Relaxed structures: R-3m Ti8C5(0001) on P63mc AlN(0001)B

1 cell of Ti8C5(0001) on 4 of AlN(0001)B, with [2-1-10] along [11-20]; the film is strained by +1.4% and +1.4% in the plane and −0.6% along its normal. The learned potential PET-MAD placed the film on the substrate, for up to three pairs of terminations. DFT then relaxed up to 6 Å on each side of the interface, with the rest of the substrate held and the rest of the film rigid, and the same atoms of each slab alone.

The interface (36 Al, 15 C, 36 N and 24 Ti atoms), relaxed in r2SCAN+rVV10:
111
Lattice="6.2031 0 0 3.1016 5.3721 0 0 0 50.4" pbc="T T F"
N 3.1 5.369 7.453
Al 1.361 0.788 8.537
Al 4.839 0.787 8.536
Al 3.099 3.798 8.537
N 3.099 1.789 8.901
Al 6.2 3.582 9.163
N 6.2 1.818 9.37
N 4.672 4.463 9.372
N 7.728 4.463 9.371
Al 3.1 1.791 11.012
Al 6.202 1.767 11.236
Al 4.63 4.489 11.238
Al 7.775 4.49 11.238
N 1.576 0.911 11.762
N 4.624 0.911 11.762
N 3.1 3.551 11.762
N 6.202 3.581 11.779
Al 1.551 0.895 13.665
Al 4.652 0.895 13.665
Al 3.102 3.581 13.665
Al 6.203 3.581 13.665
N 3.102 1.791 14.253
N 6.203 1.791 14.253
N 4.652 4.477 14.253
N 7.754 4.477 14.253
Al 3.102 1.791 16.151
Al 6.203 1.791 16.151
Al 4.652 4.477 16.151
Al 7.754 4.477 16.151
N 1.551 0.895 16.739
N 4.652 0.895 16.739
N 3.102 3.581 16.739
N 6.203 3.581 16.739
Al 1.551 0.895 18.636
Al 4.652 0.895 18.636
Al 3.102 3.581 18.636
Al 6.203 3.581 18.636
N 3.102 1.791 19.225
N 6.203 1.791 19.225
N 4.652 4.477 19.225
N 7.754 4.477 19.225
Al 3.102 1.791 21.122
Al 6.203 1.791 21.122
Al 4.652 4.477 21.122
Al 7.754 4.477 21.122
N 1.551 0.895 21.711
N 4.652 0.895 21.711
N 3.102 3.581 21.711
N 6.203 3.581 21.711
Al 1.551 0.895 23.608
Al 4.652 0.895 23.608
Al 3.102 3.581 23.608
Al 6.203 3.581 23.608
N 3.1 1.79 24.206
N 6.204 1.79 24.206
N 4.652 4.478 24.206
N 7.754 4.477 24.212
Al 3.103 1.792 26.096
Al 6.201 1.792 26.096
Al 4.652 4.475 26.096
Al 7.754 4.477 26.112
N 1.55 0.895 26.703
N 4.652 0.903 26.69
N 3.108 3.578 26.69
N 6.196 3.578 26.69
Al 1.551 0.896 28.586
Al 4.652 0.883 28.579
Al 3.09 3.588 28.579
Al 6.215 3.589 28.579
N 3.106 1.794 29.247
N 6.198 1.794 29.247
N 4.652 4.471 29.247
C 7.754 4.477 29.374
Ti 4.656 2.689 30.845
Ti 7.757 2.708 30.857
Ti 6.223 5.364 30.857
Ti 9.29 5.364 30.856
C 1.552 0.897 32
C 4.654 0.888 31.973
C 3.095 3.587 31.974
C 6.211 3.587 31.973
Ti 3.159 1.824 33.142
Ti 6.144 1.826 33.139
Ti 4.652 4.409 33.139
Ti 7.753 4.477 33.104
C 4.658 2.69 34.435
Ti 1.558 0.899 35.726
Ti 4.667 0.962 35.716
Ti 3.157 3.55 35.716
Ti 6.156 3.558 35.716
C 3.109 1.796 36.876
C 6.211 1.794 36.878
C 4.66 4.481 36.878
C 7.761 4.481 36.879
Ti 0.066 0.029 38.04
Ti 3.057 0.043 38.039
Ti 1.552 2.626 38.039
Ti 4.66 2.69 38.028
C 1.559 0.898 39.325
Ti 3.037 1.754 40.603
Ti 6.282 1.756 40.603
Ti 4.661 4.566 40.603
Ti 7.763 4.482 40.677
C 4.66 2.691 41.709
C 0.003 0.002 41.831
C 3.113 0.002 41.83
C 1.558 2.695 41.83
Ti 1.558 0.899 42.928
Ti 4.659 0.968 42.864
Ti 3.167 3.55 42.866
Ti 6.151 3.551 42.865

The strained slab of R-3m Ti8C5(0001) alone (15 C and 24 Ti atoms), relaxed in r2SCAN+rVV10:
39
Lattice="6.2031 0 0 3.1016 5.3721 0 0 0 26.88" pbc="T T F"
C 7.748 4.477 6.876
Ti 4.646 2.687 7.996
Ti 7.748 2.776 7.969
Ti 6.276 5.327 7.968
Ti 9.221 5.327 7.968
C 1.546 0.896 9.048
C 4.647 0.9 9.106
C 3.1 3.579 9.107
C 6.193 3.579 9.106
Ti 3.135 1.812 10.274
Ti 6.158 1.813 10.273
Ti 4.645 4.432 10.274
Ti 7.748 4.478 10.289
C 4.648 2.687 11.557
Ti 4.655 0.958 12.847
Ti 3.146 3.547 12.848
Ti 6.145 3.554 12.847
Ti 1.547 0.895 12.857
C 3.098 1.792 14.008
C 6.199 1.791 14.009
C 4.649 4.477 14.009
C 7.75 4.478 14.011
Ti 0.055 0.025 15.171
Ti 3.046 0.039 15.171
Ti 1.541 2.622 15.171
Ti 4.649 2.686 15.16
C 1.548 0.895 16.457
Ti 3.026 1.75 17.734
Ti 6.271 1.752 17.735
Ti 4.65 4.562 17.734
Ti 7.752 4.479 17.809
C 4.649 2.688 18.841
C 7.75 2.691 18.961
C 6.204 5.37 18.962
C 9.297 5.37 18.962
Ti 4.648 0.964 19.996
Ti 3.156 3.546 19.997
Ti 6.14 3.548 19.997
Ti 1.547 0.895 20.06

The interface (36 Al, 15 C, 36 N and 24 Ti atoms), relaxed in r2SCAN+rVV10:
111
Lattice="6.2031 0 0 3.1016 5.3721 0 0 0 50.4" pbc="T T F"
N 3.1 5.369 6.921
Al 1.361 0.788 8.005
Al 4.839 0.787 8.004
Al 3.099 3.798 8.005
N 3.099 1.789 8.369
Al 6.2 3.582 8.631
N 6.2 1.818 8.838
N 4.672 4.463 8.84
N 7.728 4.463 8.839
Al 3.1 1.791 10.48
Al 6.202 1.767 10.704
Al 4.63 4.489 10.706
Al 7.775 4.49 10.706
N 1.576 0.911 11.23
N 4.624 0.911 11.23
N 3.1 3.551 11.23
N 6.202 3.581 11.247
Al 1.551 0.895 13.133
Al 4.652 0.895 13.133
Al 3.102 3.581 13.133
Al 6.203 3.581 13.133
N 3.102 1.791 13.721
N 6.203 1.791 13.721
N 4.652 4.477 13.721
N 7.754 4.477 13.721
Al 3.102 1.791 15.619
Al 6.203 1.791 15.619
Al 4.652 4.477 15.619
Al 7.754 4.477 15.619
N 1.551 0.895 16.207
N 4.652 0.895 16.207
N 3.102 3.581 16.207
N 6.203 3.581 16.207
Al 1.551 0.895 18.105
Al 4.652 0.895 18.105
Al 3.102 3.581 18.105
Al 6.203 3.581 18.105
N 3.102 1.791 18.693
N 6.203 1.791 18.693
N 4.652 4.477 18.693
N 7.754 4.477 18.693
Al 3.102 1.791 20.59
Al 6.203 1.791 20.59
Al 4.652 4.477 20.59
Al 7.754 4.477 20.59
N 1.551 0.895 21.179
N 4.652 0.895 21.179
N 3.102 3.581 21.179
N 6.203 3.581 21.179
Al 1.551 0.895 23.076
Al 4.652 0.895 23.076
Al 3.102 3.581 23.076
Al 6.203 3.581 23.076
N 3.103 1.792 23.681
N 6.202 1.792 23.681
N 4.652 4.475 23.681
N 7.754 4.477 23.677
Al 3.106 1.793 25.571
Al 6.199 1.793 25.571
Al 4.653 4.472 25.571
Al 7.755 4.477 25.563
N 1.551 0.896 26.145
N 4.653 0.89 26.172
N 3.098 3.584 26.172
N 6.208 3.584 26.172
Al 1.552 0.896 28.001
Al 4.654 0.834 28.07
Al 3.049 3.613 28.07
Al 6.256 3.612 28.07
N 3.098 1.789 28.692
N 6.21 1.788 28.692
N 4.653 4.483 28.691
Ti 0.054 0.031 30.23
Ti 3.047 0.031 30.234
Ti 1.55 2.623 30.234
Ti 4.653 2.687 30.233
C 4.653 0.875 31.339
C 3.084 3.592 31.34
C 6.221 3.592 31.338
C 1.552 0.896 31.413
Ti 7.754 4.477 32.445
Ti 3.17 1.83 32.529
Ti 6.136 1.829 32.529
Ti 4.65 4.4 32.529
C 4.655 2.688 33.805
Ti 1.556 0.897 35.108
Ti 4.665 0.96 35.097
Ti 3.155 3.549 35.098
Ti 6.155 3.556 35.097
C 3.107 1.794 36.258
C 6.209 1.793 36.259
C 4.659 4.479 36.259
C 7.76 4.48 36.261
Ti 0.064 0.027 37.421
Ti 3.055 0.041 37.421
Ti 1.55 2.624 37.421
Ti 4.658 2.688 37.41
C 1.557 0.897 38.711
Ti 3.065 1.768 39.999
Ti 6.249 1.771 39.999
Ti 4.66 4.532 39.999
Ti 7.759 4.482 39.967
C 0.01 0.006 41.151
C 3.103 0.006 41.156
C 1.557 2.684 41.151
C 4.66 2.689 41.234
Ti 4.659 0.786 42.322
Ti 1.554 0.901 42.255
Ti 3.01 3.64 42.318
Ti 6.307 3.639 42.322
C 7.765 4.477 43.449

The strained slab of R-3m Ti8C5(0001) alone (15 C and 24 Ti atoms), relaxed in r2SCAN+rVV10:
39
Lattice="6.2031 0 0 3.1016 5.3721 0 0 0 26.88" pbc="T T F"
Ti 4.649 2.684 6.84
Ti 0.039 0.023 6.888
Ti 3.058 0.024 6.888
Ti 1.55 2.636 6.888
C 4.651 0.885 7.913
C 3.092 3.585 7.913
C 6.21 3.586 7.911
C 1.55 0.895 8.012
Ti 7.753 4.476 9.094
Ti 3.162 1.825 9.155
Ti 6.142 1.825 9.153
Ti 4.65 4.406 9.153
C 4.654 2.687 10.43
Ti 1.553 0.895 11.719
Ti 4.661 0.959 11.709
Ti 3.152 3.547 11.709
Ti 6.151 3.555 11.709
C 3.104 1.792 12.869
C 6.206 1.791 12.871
C 4.655 4.477 12.871
C 7.756 4.478 12.873
Ti 0.061 0.025 14.033
Ti 3.052 0.039 14.032
Ti 1.547 2.623 14.033
Ti 4.655 2.687 14.021
C 1.554 0.895 15.323
Ti 3.061 1.766 16.61
Ti 6.246 1.769 16.611
Ti 4.657 4.53 16.61
Ti 7.756 4.48 16.578
C 0.006 0.004 17.763
C 3.1 0.004 17.767
C 1.553 2.683 17.762
C 4.657 2.688 17.846
Ti 4.656 0.785 18.933
Ti 1.55 0.899 18.867
Ti 3.007 3.638 18.929
Ti 6.304 3.637 18.933
C 7.761 4.476 20.061
